Relaxed structures from a DFT study of an O vacancy near the interface of HfO2/SiO2 on Si(001)

They can include metastable forms and reference structures, such as a clean host or a free molecule. Learned potentials proposed many of the starting structures, and made any amorphous part.

A periodic cell (H4Hf33O129Si122, charge +2), relaxed in r2SCAN:
288
Lattice="10.8885 0 0 0 10.8885 0 1.0762 -0.3654 37.9438" pbc="T T T"
O 2.845 2.749 0.087
O 8.317 8.121 0.157
Si 4.024 3.874 0.271
Si 9.448 9.288 0.27
Si 1.591 1.752 0.414
Si 1.998 7.074 0.398
Si 4.098 9.4 0.39
Si 7.199 6.987 0.499
Si 7.511 1.818 0.577
Si 9.181 3.599 0.588
Si 0.239 8.18 1.544
Si 2.833 0.071 1.592
Si 5.67 2.809 1.639
Si 8.485 0.043 1.717
Si 3.036 5.484 1.716
Si 5.633 8.224 1.726
Si 0.106 2.796 1.839
Si 8.319 5.408 1.786
Si 4.272 1.403 2.959
Si 9.788 6.821 2.991
Si 1.537 9.563 2.986
Si 7.032 9.597 3.038
Si 6.931 4.13 3.143
Si 1.565 4.184 3.061
Si 4.353 6.831 3.116
Si 9.794 1.324 3.182
Si 5.635 0.06 4.37
Si 8.357 2.737 4.423
Si 2.936 2.767 4.361
Si 0.225 5.523 4.43
Si 2.922 8.22 4.367
Si 8.409 8.197 4.358
Si 0.271 -0.016 4.48
Si 5.659 5.499 4.519
Si 4.293 9.574 5.746
Si 1.617 1.406 5.776
Si 6.991 1.397 5.764
Si 4.262 4.115 5.781
Si 9.742 4.124 5.758
Si 1.581 6.882 5.766
Si 7.068 6.868 5.792
Si 9.746 9.534 5.776
Si 8.378 0.037 7.092
Si 2.964 0.052 7.143
Si 0.226 2.766 7.114
Si 5.649 2.768 7.117
Si 2.929 5.512 7.113
Si 8.407 5.486 7.146
Si 0.22 8.2 7.143
Si 5.674 8.227 7.119
Si 4.329 1.416 8.5
Si 9.729 1.402 8.46
Si 7.012 4.12 8.478
Si 1.579 4.157 8.464
Si 4.31 6.848 8.478
Si 9.76 6.85 8.513
Si 1.583 9.567 8.485
Si 7.045 9.586 8.476
Si 11.072 0.023 9.813
Si 5.717 0.066 9.838
Si 2.972 2.827 9.807
Si 8.361 2.751 9.836
Si 5.67 5.487 9.845
Si 2.968 8.222 9.842
Si 11.121 5.489 9.852
Si 8.387 8.225 9.851
Si 1.58 1.432 11.049
Si 4.337 4.139 11.246
Si 9.707 4.139 11.162
Si 1.599 6.86 11.197
Si 7.018 6.865 11.199
Si 4.383 9.584 11.171
Si 9.717 9.585 11.248
Si 7.04 1.396 11.267
Si 3.007 0.151 12.364
Si 11.073 2.711 12.403
Si 8.386 5.527 12.55
Si 5.694 2.766 12.639
Si 2.982 5.543 12.571
Si 5.712 8.23 12.606
Si 11.125 8.224 12.552
Si 8.341 0.008 12.685
Si 1.544 4.081 13.691
Si 1.701 9.666 13.679
Si 4.295 1.361 13.934
Si 9.795 1.39 13.903
Si 9.768 6.879 13.941
Si 7.061 4.166 13.972
Si 4.281 6.945 13.993
Si 7.019 9.527 14.155
Si 0.575 0.235 15.087
Si 2.619 2.557 15.057
Si 10.982 5.244 15.065
Si 3.29 8.784 15.142
Si 8.77 3.056 15.171
Si 5.897 5.797 15.231
Si 5.093 10.426 15.227
Si 8.252 7.889 15.472
O 1.578 1.418 15.638
O 9.883 4.159 15.697
O 7.07 6.802 15.771
H 0.882 5.845 16.169
O 3.031 3.433 16.38
O 11.143 10.215 16.434
O 8.214 2.349 16.549
H 5.345 -0.055 16.644
O 5.175 5.35 16.636
O 2.45 8.592 16.587
O 8.875 8.1 17.017
Si 1.257 9.356 17.382
Si 2.679 3.447 17.944
Si 7.991 2.849 18.052
O 6.627 3.716 18.111
Si 5.378 4.742 18.086
O 10.095 5.96 18.07
O 1.184 4.061 18.228
Si 9.817 7.546 18.208
O 11.231 8.312 18.221
O 2.817 1.935 18.486
O 1.963 10.318 18.47
O 9.373 3.52 18.622
O 3.926 4.253 18.631
Si 10.62 4.582 18.745
O 7.631 1.591 18.984
O 5.877 5.821 19.226
Si 2.142 0.764 19.326
O 9.108 7.775 19.717
O 0.699 1.388 19.807
O 6.97 10.067 19.761
Si 7.734 0.568 20.182
O 10.778 4.888 20.343
O 9.308 0.307 20.506
O 2.993 0.36 20.645
Si 6.337 5.363 20.703
O 7.806 4.71 20.903
Si 10.582 1.14 21.011
Hf 6.115 8.857 20.968
Si 9.237 8.021 21.302
O 5.351 4.328 21.437
O 3.174 2.915 21.505
O 6.238 6.824 21.463
O 7.081 1.062 21.573
O 3.104 5.666 21.654
Hf 9.543 4.526 21.767
O 10.299 9.034 21.841
O 10.114 2.494 21.865
Si 3.848 4.259 21.994
O 7.817 8.662 21.976
O 1.641 7.803 22.124
O 9.237 6.624 22.217
O 11.401 0.421 22.253
Hf 2.986 1.15 22.429
O 5.364 9.887 22.397
Si 2.162 6.448 22.725
O 0.964 5.367 23.198
Hf 0.809 9.31 23.175
O 2.728 10.01 23.235
Hf 6.615 0.728 23.448
Hf 7.339 6.956 23.368
O 4.806 1.589 23.484
O 1.655 2.24 23.528
O 3.798 4.29 23.689
O 6.743 5.132 23.83
Hf 10.534 1.653 23.909
O 8.447 1.862 23.938
O 9.273 4.52 23.902
O 3.064 6.816 24.108
O 5.583 7.56 24.086
Hf 4.378 9.324 24.252
Hf 1.881 3.947 24.608
O 10.774 -0.171 24.696
O 11.451 7.856 24.673
Hf 10.283 6.118 24.776
O 8.6 7.462 24.814
O 6.237 10.089 24.801
Hf 4.943 5.737 24.95
Hf 7.575 3.527 24.976
O 3.713 0.172 25.267
O 6.595 1.6 25.438
O 11.078 2.97 25.365
Hf 4.542 2.035 25.653
O 5.579 3.875 25.676
O 1.094 5.466 25.782
O 2.793 2.951 26.063
Hf 2.108 7.248 26.092
O 3.662 8.648 26.053
O 6.559 6.245 26.345
O 3.67 5.803 26.464
O 8.61 9.746 26.493
O 9.555 5.964 26.589
Hf 6.837 -0.24 26.747
Hf 10.53 10.414 26.798
O 1.489 0.711 26.936
O 7.929 3.699 26.878
Hf 8.203 7.567 26.871
O 1.264 9.069 26.926
O 9.92 1.415 27.106
Hf 3.001 10.365 27.064
O 4.763 0.862 27.367
Hf 0.918 2.623 27.361
O 6.465 8.842 27.562
Hf 6.488 4.918 27.911
O 9.94 7.859 28.037
O 7.265 1.098 28.174
O 10.331 3.897 28.216
O 2.041 6.922 28.153
Hf 8.837 2.466 28.43
O 4.905 3.668 28.383
O 2.192 3.77 28.418
Hf 3.385 5.425 28.577
O 7.943 6.181 28.595
Hf 9.883 5.81 28.822
O 5.194 6.391 28.847
O 10.591 10.287 28.857
Hf 11.678 8.461 29.038
O 2.737 9.686 29.003
Hf 5.574 1.87 29.195
O 0.875 1.83 29.374
O 7.267 3.447 29.409
Hf 5.734 8.334 29.431
O 5.419 10.491 29.688
O 3.699 1.498 29.866
O 11.056 6.85 30.113
O 9.238 1.845 30.289
Hf 2.318 2.926 30.295
O 2.956 5.027 30.445
O 7.353 8.187 30.385
Hf 10.842 0.424 30.627
Hf 3.65 10.381 30.616
O 9.485 4.658 30.739
O 4.415 8.477 30.934
O 11.656 9.312 30.92
O 5.782 2.506 31.223
Hf 7.868 3.219 31.446
O 1.89 0.826 31.6
O 0.988 3.671 31.669
Si 10.511 4.486 31.979
Si 7.667 8.355 31.971
O 7.009 4.9 32.084
O 3.417 3.299 32.153
O 9.123 7.77 32.207
Hf 11.111 7.825 32.221
O 9.819 0.082 32.299
O 2.357 7.166 32.263
O 7.424 9.9 32.342
Si 4.785 2.539 32.527
Hf 2.47 5.146 32.535
O 7.717 1.652 32.612
O 11.182 5.779 32.66
O 3.111 9.785 32.705
O 4.22 1.014 32.782
O 6.444 7.545 32.764
Si 8.343 0.212 32.957
Si 2.677 0.431 33.01
O 9.666 3.566 33.049
O 4.667 5.901 32.985
Hf 4.005 7.91 33.011
Si 6.322 5.897 33.127
O 5.418 3.238 33.842
O 11.137 8.721 33.952
O 1.874 0.762 34.319
O 2.381 5.188 34.469
O 7.142 5.804 34.522
O 8.204 0.047 34.569
Si 9.919 3.418 34.736
O 3.348 7.602 34.835
O 11.453 2.863 35.027
O 8.713 2.496 35.233
O 9.203 7.46 35.227
O 3.443 2.519 35.281
O 9.594 4.904 35.255
Si 1.907 1.952 35.449
Si 5.071 2.769 35.396
Si 10.69 8.142 35.398
O 6.142 1.531 35.547
Si 8.443 6.048 35.492
Si 2.376 6.445 35.496
Si 7.758 1.222 35.595
O 11.755 6.972 35.73
O 5.409 3.815 36.59
O 10.772 9.244 36.602
O 1.829 1.279 36.907
O 2.815 5.893 36.944
O 7.839 5.987 36.986
O 8.143 0.779 37.078
H 5.817 9.595 37.112
H 10.723 3.642 37.188
O 4.092 7.894 37.854

A periodic cell (H4Hf33O129Si122, charge +2), relaxed in r2SCAN:
288
Lattice="10.8885 0 0 0 10.8885 0 1.0762 -0.3654 37.9438" pbc="T T T"
O 2.842 2.75 0.091
O 8.318 8.121 0.148
Si 4.022 3.874 0.267
Si 9.445 9.293 0.26
Si 1.587 1.754 0.418
Si 2.001 7.083 0.404
Si 4.103 9.407 0.394
Si 7.195 6.991 0.488
Si 7.508 1.818 0.573
Si 9.182 3.599 0.587
Si 0.237 8.187 1.541
Si 2.834 0.075 1.594
Si 5.67 2.811 1.636
Si 8.486 0.044 1.714
Si 3.039 5.486 1.715
Si 5.637 8.226 1.726
Si 0.105 2.8 1.844
Si 8.316 5.411 1.777
Si 4.276 1.405 2.96
Si 9.788 6.822 2.986
Si 1.539 9.565 2.987
Si 7.037 9.598 3.039
Si 6.935 4.132 3.138
Si 1.569 4.186 3.063
Si 4.358 6.83 3.115
Si 9.796 1.323 3.182
Si 5.639 0.06 4.37
Si 8.36 2.738 4.42
Si 2.941 2.768 4.364
Si 0.227 5.526 4.427
Si 2.926 8.22 4.365
Si 8.415 8.197 4.358
Si 0.275 -0.016 4.48
Si 5.665 5.498 4.519
Si 4.298 9.572 5.745
Si 1.623 1.404 5.777
Si 6.997 1.397 5.763
Si 4.27 4.113 5.783
Si 9.747 4.124 5.755
Si 1.587 6.881 5.765
Si 7.074 6.866 5.792
Si 9.754 9.533 5.777
Si 2.97 0.049 7.144
Si 8.386 0.038 7.091
Si 0.232 2.766 7.113
Si 5.658 2.765 7.121
Si 2.936 5.511 7.112
Si 8.415 5.484 7.148
Si 0.229 8.199 7.145
Si 5.68 8.226 7.119
Si 4.338 1.41 8.502
Si 9.738 1.401 8.461
Si 7.023 4.117 8.482
Si 1.589 4.154 8.461
Si 4.319 6.844 8.479
Si 9.77 6.847 8.514
Si 1.593 9.563 8.489
Si 7.054 9.585 8.473
Si 11.081 0.022 9.814
Si 5.728 0.059 9.84
Si 8.373 2.749 9.842
Si 2.982 2.824 9.804
Si 5.681 5.484 9.848
Si 2.979 8.216 9.848
Si 8.396 8.224 9.848
Si 11.134 5.486 9.852
Si 1.592 1.429 11.048
Si 4.347 4.132 11.246
Si 9.726 4.138 11.167
Si 1.611 6.851 11.205
Si 7.03 6.864 11.197
Si 4.399 9.572 11.177
Si 9.725 9.582 11.248
Si 7.049 1.39 11.269
Si 3.024 0.148 12.357
Si 11.092 2.709 12.409
Si 8.406 5.534 12.546
Si 5.702 2.758 12.64
Si 2.996 5.53 12.58
Si 5.726 8.215 12.619
Si 11.134 8.222 12.55
Si 8.349 0.002 12.689
Si 1.566 4.068 13.71
Si 1.717 9.662 13.665
Si 4.305 1.348 13.938
Si 9.805 1.389 13.899
Si 7.079 4.168 13.954
Si 4.3 6.919 14.011
Si 9.782 6.884 13.951
Si 7.029 9.521 14.166
Si 0.582 0.224 15.071
Si 2.635 2.533 15.08
Si 11 5.245 15.064
Si 3.291 8.759 15.131
Si 8.782 3.065 15.157
Si 5.093 10.409 15.233
Si 5.929 5.773 15.251
Si 8.266 7.891 15.492
O 1.584 1.397 15.651
O 9.896 4.162 15.688
O 7.086 6.8 15.782
H 0.898 5.846 16.168
O 3.078 3.376 16.414
O 11.124 10.175 16.394
O 8.196 2.379 16.529
O 2.424 8.535 16.556
H 5.339 -0.07 16.651
O 5.269 5.28 16.672
O 8.869 8.103 17.049
Si 1.249 9.333 17.344
Si 2.709 3.435 17.974
Si 8.047 2.822 18.057
Si 5.434 4.691 18.134
O 10.121 5.972 18.057
O 6.645 3.621 18.23
O 1.221 4.079 18.216
Si 9.823 7.549 18.232
O 11.229 8.334 18.244
O 1.996 10.327 18.368
O 2.797 1.942 18.574
O 9.422 3.53 18.579
O 3.961 4.24 18.658
Si 10.652 4.594 18.727
O 7.829 1.507 18.95
Si 2.093 0.718 19.309
O 5.956 5.782 19.266
O 6.991 10.034 19.703
O 0.611 1.286 19.758
O 9.129 7.742 19.757
Si 7.739 0.514 20.171
O 10.823 4.907 20.32
O 2.87 0.248 20.651
O 9.266 0.216 20.689
Si 6.457 5.292 20.733
Hf 6.141 8.71 20.808
O 7.922 4.647 20.919
Si 10.569 1.091 21.033
Si 9.248 7.985 21.352
O 6.964 1.068 21.48
O 3.367 2.785 21.458
O 5.458 4.275 21.469
O 6.32 6.742 21.502
O 3.088 5.477 21.713
O 10.144 2.479 21.849
Hf 9.669 4.55 21.812
O 7.824 8.667 21.936
O 10.438 8.862 21.889
Si 3.963 4.131 22.028
O 5.172 9.561 22.174
O 11.457 0.402 22.258
O 9.173 6.605 22.297
O 2 7.861 22.345
Hf 2.878 1.112 22.395
Si 2.139 6.333 22.719
O 0.773 5.396 23.051
Hf 0.87 9.3 23.269
Hf 6.713 0.822 23.398
O 1.613 2.384 23.403
Hf 7.24 7.081 23.419
O 4.678 1.205 23.596
O 2.719 10.223 23.581
O 3.98 4.046 23.712
Hf 10.565 1.684 23.91
O 8.48 1.9 23.906
O 9.282 4.459 23.949
O 6.756 5.198 23.915
O 5.406 7.524 24.131
O 2.881 6.231 24.214
Hf 4.539 9.43 24.178
O 6.659 10.01 24.401
Hf 1.904 4.042 24.561
O 10.764 -0.177 24.669
O 11.42 7.837 24.681
Hf 10.2 6.126 24.767
O 8.551 7.482 24.841
Hf 7.615 3.575 24.99
Hf 4.904 5.671 25.006
O 6.59 1.667 25.346
O 11.122 2.953 25.355
Hf 4.545 2.099 25.661
O 3.42 8.629 25.75
O 4.7 -0.202 25.816
O 5.575 3.872 25.843
O 0.968 5.428 25.777
O 2.765 3 25.977
Hf 2.045 7.176 26.125
O 6.523 6.256 26.385
O 3.662 5.827 26.545
O 8.609 9.709 26.474
Hf 6.797 10.605 26.546
O 9.473 5.941 26.583
O 1.575 0.678 26.763
Hf 10.519 10.375 26.76
O 7.937 3.705 26.888
Hf 8.176 7.56 26.902
O 1.232 9.037 26.949
O 9.956 1.38 27.063
Hf 3.01 10.291 27.059
Hf 0.953 2.603 27.333
O 4.356 1.353 27.498
O 6.419 8.857 27.485
O 7.145 1.072 27.995
Hf 6.471 4.934 27.95
O 9.919 7.82 28.034
O 10.314 3.83 28.203
O 1.998 6.912 28.169
Hf 8.797 2.392 28.36
O 2.187 3.78 28.404
O 4.869 3.832 28.568
Hf 3.402 5.444 28.642
O 7.934 6.158 28.644
Hf 9.869 5.752 28.816
O 10.579 10.271 28.827
O 5.182 6.48 28.869
Hf 11.634 8.43 29.027
O 2.739 9.682 28.951
Hf 5.492 1.887 29.155
O 0.921 1.774 29.324
O 7.248 3.374 29.371
Hf 5.721 8.408 29.401
O 5.331 10.533 29.575
O 3.692 1.524 30.019
O 11.015 6.821 30.11
O 9.222 1.79 30.221
Hf 2.289 2.941 30.294
O 7.357 8.275 30.334
O 2.865 5.051 30.474
Hf 10.827 0.409 30.598
Hf 3.594 10.399 30.613
O 9.469 4.618 30.728
O 4.426 8.536 30.935
O 11.668 9.295 30.895
O 5.77 2.504 31.229
Hf 7.833 3.195 31.41
O 1.844 0.807 31.615
O 0.954 3.632 31.679
Si 7.658 8.366 31.932
Si 10.487 4.465 31.979
O 6.998 4.882 32.062
O 3.399 3.317 32.156
O 9.113 7.773 32.166
Hf 11.1 7.815 32.205
O 9.809 0.054 32.271
O 2.345 7.164 32.263
O 7.404 9.896 32.357
Si 4.761 2.539 32.521
O 7.729 1.644 32.592
Hf 2.442 5.138 32.555
O 11.165 5.765 32.646
O 6.442 7.529 32.7
O 3.085 9.784 32.706
O 4.184 1.022 32.803
Si 8.343 0.203 32.949
Si 2.646 0.427 33.021
O 4.66 5.904 32.979
Hf 3.993 7.91 33
O 9.645 3.564 33.059
Si 6.317 5.892 33.099
O 5.402 3.234 33.838
O 11.122 8.715 33.935
O 1.849 0.756 34.335
O 2.367 5.197 34.488
O 7.141 5.816 34.494
O 8.214 0.057 34.564
Si 9.904 3.422 34.74
O 3.346 7.611 34.83
O 11.439 2.866 35.034
O 8.696 2.507 35.245
O 9.195 7.466 35.216
O 3.428 2.518 35.287
O 9.585 4.911 35.258
Si 5.06 2.764 35.39
Si 10.68 8.15 35.389
O 6.133 1.525 35.542
Si 1.892 1.953 35.456
Si 8.432 6.056 35.478
Si 2.372 6.462 35.503
Si 7.751 1.223 35.593
O 11.752 6.991 35.735
O 5.403 3.81 36.585
O 10.759 9.256 36.591
O 1.818 1.282 36.917
O 2.813 5.908 36.949
O 7.823 6.002 36.973
O 8.135 0.777 37.077
H 5.821 9.601 37.116
H 10.73 3.643 37.19
O 4.097 7.9 37.859

A periodic cell (H4Hf33O129Si122, charge +2), relaxed in r2SCAN:
288
Lattice="10.8885 0 0 0 10.8885 0 1.0762 -0.3654 37.9438" pbc="T T T"
O 2.849 2.732 0.096
O 8.321 8.101 0.155
Si 4.035 3.85 0.266
Si 9.457 9.263 0.267
Si 1.597 1.733 0.423
Si 2.01 7.059 0.399
Si 4.106 9.39 0.406
Si 7.2 6.968 0.489
Si 7.517 1.793 0.582
Si 9.186 3.578 0.597
Si 0.246 8.159 1.55
Si 2.837 0.057 1.61
Si 5.677 2.788 1.645
Si 8.495 0.02 1.722
Si 3.047 5.465 1.716
Si 5.641 8.205 1.733
Si 0.111 2.778 1.849
Si 8.318 5.391 1.787
Si 4.278 1.389 2.975
Si 9.789 6.803 2.999
Si 1.539 9.546 3
Si 7.04 9.579 3.048
Si 1.572 4.17 3.069
Si 4.358 6.814 3.124
Si 9.798 1.306 3.193
Si 6.935 4.114 3.151
Si 5.642 0.044 4.383
Si 8.361 2.722 4.437
Si 2.941 2.755 4.378
Si 0.23 5.508 4.44
Si 2.927 8.204 4.382
Si 8.415 8.181 4.372
Si 0.274 -0.032 4.496
Si 5.663 5.484 4.532
Si 1.621 1.393 5.794
Si 6.994 1.383 5.783
Si 4.266 4.103 5.8
Si 9.747 4.11 5.774
Si 1.584 6.867 5.783
Si 7.071 6.854 5.809
Si 9.749 9.52 5.795
Si 4.298 9.561 5.763
Si 8.381 0.024 7.115
Si 0.23 2.754 7.136
Si 5.652 2.757 7.14
Si 2.931 5.5 7.136
Si 5.679 8.215 7.14
Si 2.969 0.041 7.163
Si 8.411 5.473 7.167
Si 0.225 8.187 7.165
Si 4.329 1.409 8.526
Si 9.733 1.391 8.485
Si 1.581 4.146 8.492
Si 7.017 4.109 8.503
Si 4.313 6.839 8.501
Si 9.763 6.838 8.539
Si 1.587 9.557 8.508
Si 7.048 9.575 8.504
Si 11.077 0.013 9.84
Si 2.971 2.817 9.842
Si 5.721 0.063 9.865
Si 8.366 2.741 9.865
Si 5.674 5.478 9.87
Si 11.121 5.478 9.884
Si 2.973 8.214 9.868
Si 8.392 8.214 9.883
Si 1.573 1.424 11.088
Si 9.708 4.127 11.202
Si 1.601 6.854 11.225
Si 7.021 6.852 11.231
Si 4.383 9.584 11.198
Si 7.045 1.39 11.302
Si 4.341 4.134 11.277
Si 9.724 9.577 11.282
Si 3.005 0.145 12.401
Si 11.068 2.7 12.456
Si 2.983 5.54 12.602
Si 8.383 5.511 12.593
Si 5.719 8.233 12.626
Si 11.131 8.216 12.59
Si 8.351 0.004 12.723
Si 5.701 2.764 12.675
Si 1.55 4.075 13.729
Si 1.7 9.663 13.725
Si 4.299 1.361 13.964
Si 9.785 1.385 13.973
Si 7.055 4.159 14.034
Si 9.772 6.864 13.976
Si 4.283 6.96 14.008
Si 7.032 9.518 14.186
Si 0.583 0.235 15.139
Si 2.631 2.558 15.102
Si 10.985 5.23 15.106
Si 3.309 8.8 15.179
Si 8.759 3.049 15.259
Si 5.886 5.82 15.259
Si 5.112 10.432 15.252
Si 8.266 7.878 15.511
O 1.589 1.419 15.679
O 9.89 4.148 15.754
O 7.078 6.798 15.814
H 0.9 5.835 16.197
O 3.036 3.427 16.433
O 11.174 10.231 16.504
O 5.101 5.427 16.648
O 2.502 8.639 16.646
H 5.362 -0.047 16.668
O 8.21 2.384 16.674
O 8.912 8.084 17.049
Si 1.294 9.371 17.443
Si 2.715 3.446 18.002
Si 7.97 2.984 18.141
O 6.699 3.97 18.117
Si 5.36 4.883 18.116
O 10.146 5.946 18.075
Si 9.864 7.53 18.231
O 11.279 8.295 18.248
O 1.219 4.05 18.318
O 2.861 1.93 18.543
O 1.96 10.322 18.574
O 9.395 3.543 18.735
O 3.959 4.268 18.672
Si 10.661 4.602 18.813
O 7.454 1.829 19.165
O 5.75 6.025 19.229
Si 2.173 0.778 19.4
O 7.003 10.044 19.402
O 9.191 7.728 19.755
O 0.768 1.446 19.924
Si 7.731 0.5 19.968
O 9.325 0.301 20.166
O 10.784 4.959 20.407
O 3.02 0.412 20.744
Si 6.289 5.676 20.702
O 7.739 4.97 20.794
Si 10.448 1.176 20.917
Hf 6.349 9.213 21.039
Si 9.406 7.965 21.331
O 3.221 3.157 21.414
O 6.258 7.16 21.444
O 7.059 0.456 21.482
O 5.361 4.651 21.531
O 3.132 5.965 21.645
O 9.865 2.515 21.675
Hf 9.411 4.556 21.695
O 10.728 8.69 21.786
Si 3.825 4.512 21.97
O 8.083 8.797 21.954
O 10.985 0.409 22.264
O 9.23 6.626 22.329
Hf 2.954 1.434 22.402
O 2.345 8.338 22.589
O 5.257 9.866 22.569
Si 2.307 6.715 22.824
O 1.379 2.489 23.202
O 1.036 5.731 23.157
Hf 0.739 9.561 23.322
Hf 7.31 7.269 23.424
Hf 6.567 0.664 23.477
O 4.666 1.651 23.497
O 3.697 4.446 23.639
O 2.508 10.598 23.639
Hf 10.354 1.791 23.819
O 8.283 2.015 23.759
O 9.463 4.422 23.81
O 6.904 5.366 23.868
Hf 3.98 9.101 24.017
O 3.179 6.87 24.247
O 5.559 7.68 24.231
Hf 1.774 4.012 24.501
O 7.21 10.093 24.527
Hf 10.242 6.218 24.645
O 10.621 -0.045 24.708
O 11.429 7.982 24.684
O 8.619 7.567 24.847
Hf 7.548 3.611 24.934
Hf 4.975 5.795 25.013
O 4.679 -0.231 25.353
O 6.584 1.612 25.402
O 11.078 2.903 25.358
O 5.541 3.848 25.452
Hf 4.562 2.047 25.581
O 1.027 5.491 25.693
O 2.766 2.949 25.84
O 3.454 8.672 25.96
Hf 2.038 7.224 26.177
O 6.557 6.183 26.42
O 3.675 5.819 26.503
O 9.504 5.928 26.465
Hf 6.805 10.552 26.481
O 8.652 9.63 26.695
O 1.608 0.656 26.789
Hf 10.536 10.356 26.788
O 7.871 3.67 26.854
Hf 8.261 7.522 26.922
O 1.228 9.025 27.004
O 9.993 1.356 27.128
Hf 3.122 10.353 27.069
Hf 0.946 2.553 27.308
O 4.508 1.066 27.395
O 6.34 8.829 27.453
O 7.196 1.046 27.997
Hf 6.546 4.935 28.033
O 10.018 7.709 28.05
O 10.33 3.819 28.175
O 2.049 6.865 28.197
Hf 8.793 2.378 28.347
O 2.234 3.709 28.352
O 4.934 3.71 28.367
Hf 3.439 5.369 28.577
O 8.03 6.139 28.665
Hf 9.96 5.722 28.852
O 5.224 6.396 28.899
O 2.811 9.672 28.947
O 10.602 10.224 28.862
Hf 5.565 1.818 29.132
Hf 11.7 8.415 29.053
O 0.918 1.762 29.334
O 7.277 3.377 29.394
Hf 5.732 8.386 29.375
O 5.407 10.524 29.642
O 3.717 1.497 29.918
O 11.099 6.79 30.148
O 9.23 1.778 30.22
Hf 2.317 2.896 30.273
O 7.375 8.254 30.3
O 2.933 4.978 30.426
Hf 10.848 0.388 30.598
Hf 3.644 10.387 30.619
O 9.524 4.598 30.738
O 4.444 8.506 30.921
O 11.716 9.281 30.919
O 5.808 2.456 31.201
Hf 7.887 3.152 31.419
O 1.891 0.794 31.599
O 1.006 3.622 31.679
Si 7.691 8.338 31.898
Si 10.535 4.443 31.995
O 3.442 3.272 32.134
O 7.037 4.842 32.057
O 9.149 7.749 32.127
O 2.386 7.125 32.241
Hf 11.137 7.785 32.208
O 9.837 0.043 32.279
O 7.441 9.863 32.342
Si 4.805 2.497 32.499
Hf 2.497 5.104 32.532
O 7.745 1.61 32.608
O 11.203 5.739 32.674
O 6.481 7.495 32.669
O 3.11 9.753 32.706
O 4.223 0.977 32.764
Si 8.368 0.169 32.953
Si 2.677 0.399 33.01
O 4.697 5.871 32.957
Hf 4.027 7.881 32.979
O 9.685 3.526 33.058
Si 6.354 5.863 33.081
O 5.432 3.19 33.825
O 11.144 8.692 33.937
O 1.881 0.734 34.323
O 2.418 5.161 34.466
O 7.165 5.794 34.485
O 8.233 0.013 34.568
Si 9.933 3.387 34.743
O 3.381 7.576 34.811
O 11.47 2.84 35.039
O 8.73 2.462 35.242
O 9.225 7.431 35.216
O 3.459 2.483 35.281
O 9.599 4.874 35.259
Si 5.089 2.731 35.382
Si 10.711 8.115 35.388
O 6.16 1.493 35.538
Si 1.922 1.924 35.453
Si 8.453 6.026 35.477
Si 2.409 6.427 35.484
Si 7.777 1.185 35.594
O 11.784 6.95 35.712
O 5.425 3.775 36.582
O 10.789 9.211 36.598
O 1.841 1.253 36.914
O 2.841 5.885 36.938
O 7.839 5.977 36.971
O 8.153 0.749 37.083
H 5.824 9.592 37.131
H 10.731 3.619 37.197
O 4.099 7.888 37.864
